Relaxed surfaces of ScTi2Ir3 (C2/m)

Miller indices refer to the conventional cell with roughly a = 7.9 Å, b = 4.3 Å, c = 5.4 Å, beta = 95.6°. A slab's termination, or an adsorbate's site, needn't be the most stable one. Unless it was free, the lattice is the bulk crystal's, which may come from another functional.

A (11-2) slab (15 Ir, 5 Sc and 10 Ti atoms), relaxed in PBEsol:
30
Lattice="4.5184 0 0 -0.0023 8.9503 0 0 0 23.9584" pbc="T T F"
Sc 3.134 2.975 7.23
Ti 3.134 5.963 7.541
Ti 3.133 8.926 7.499
Ir 0.875 1.402 7.699
Ir 0.874 4.521 7.656
Ir 0.874 7.472 7.686
Ti 0.877 2.982 9.634
Ir 3.136 1.495 9.714
Ir 3.134 7.471 9.707
Ti 0.875 8.941 9.726
Ir 3.135 4.424 9.756
Sc 0.876 5.954 9.777
Ir 0.881 1.505 11.902
Ti 3.14 2.981 11.958
Ir 0.88 4.457 11.979
Ti 3.139 5.933 12
Sc 3.138 8.932 11.979
Ir 0.879 7.408 12.056
Sc 0.884 2.959 14.181
Ir 3.143 4.489 14.202
Ir 3.143 7.418 14.244
Ti 0.883 8.923 14.232
Ir 3.144 1.442 14.251
Ti 0.883 5.932 14.324
Ir 0.886 1.441 16.273
Ir 0.886 4.392 16.302
Ir 0.885 7.512 16.26
Ti 3.144 2.95 16.417
Ti 3.143 8.938 16.459
Sc 3.145 5.938 16.728

A (310) slab (15 Ir, 5 Sc and 10 Ti atoms), relaxed in PBEsol:
30
Lattice="5.4288 0 0 0.4897 7.464 0 0 0 23.8936" pbc="T T F"
Sc 5.912 7.458 7.195
Ti 3.764 2.488 7.503
Ti 2.141 4.965 7.505
Ir 1.094 2.509 7.651
Ir 4.811 4.943 7.65
Ir 3.197 7.459 7.667
Ti 1.856 1.223 9.655
Ir 4.55 1.227 9.688
Ir 2.95 3.725 9.732
Sc 5.666 3.726 9.739
Ir 1.352 6.225 9.688
Ti 4.05 6.231 9.656
Sc 0 0 11.947
Ir 2.714 0 11.947
Ir 1.134 2.486 11.947
Ti 3.777 2.477 11.948
Ti 2.141 4.987 11.946
Ir 4.784 4.978 11.946
Ti 1.868 1.233 14.237
Ir 4.566 1.239 14.205
Sc 0.252 3.738 14.154
Ir 2.968 3.739 14.161
Ir 1.369 6.237 14.206
Ti 4.063 6.241 14.238
Ir 2.721 0.005 16.227
Ir 1.107 2.521 16.243
Ir 4.825 4.955 16.243
Ti 3.777 2.499 16.389
Ti 2.154 4.976 16.391
Sc 0.007 0.006 16.698

A (001) slab (9 Ir, 3 Sc and 6 Ti atoms), relaxed in PBEsol with the first 8 atoms held:
18
Lattice="4.2152 0 0 -2.1076 3.9967 0 0 0 30.1179" pbc="T T F"
Sc 0 0 11.892
Ir 0 2.546 12.838
Ti 2.108 1.13 13.693
Ir 2.108 3.664 14.586
Ti 0 2.202 15.48
Ir 2.108 0.785 16.334
Sc 2.108 3.332 17.28
Ir 0 1.881 18.226
Ir 0 3.098 7.807
Ti 2.108 1.598 8.249
Ir 0 0.316 9.162
Ti 0 2.79 10.086
Ir 2.108 1.451 10.938
Ti 2.108 0.527 19.065
Ir 2.108 3.103 19.98
Ti 0 1.785 20.953
Ir 2.108 0.457 21.577
Sc 2.108 3.146 22.675

A (100) slab (12 Ir, 4 Sc and 8 Ti atoms), relaxed in PBEsol with the first 8 atoms held:
24
Lattice="4.2152 0 0 0 5.4288 0 0 0 29.443" pbc="T T F"
Ir 0 1.606 12.74
Ti 0 4.27 12.758
Ti 2.108 2.628 14.041
Ir 2.108 5.292 14.06
Sc 0 0.979 15.383
Ir 0 3.694 15.383
Ir 2.108 2.096 16.707
Ti 2.108 4.76 16.725
Sc 0 0.367 7.379
Ir 0 3.092 7.819
Ti 2.108 4.001 8.736
Ir 2.108 1.188 8.853
Ti 0 2.236 10.061
Ir 0 4.915 10.13
Sc 2.108 0.53 11.424
Ir 2.108 3.24 11.402
Ir 0 0.292 18.026
Ti 0 3.066 18.023
Sc 2.108 1.346 19.35
Ir 2.108 4.055 19.315
Ir 0 2.53 20.679
Ti 0 5.101 20.762
Ir 2.108 0.509 21.721
Ti 2.108 3.284 21.869
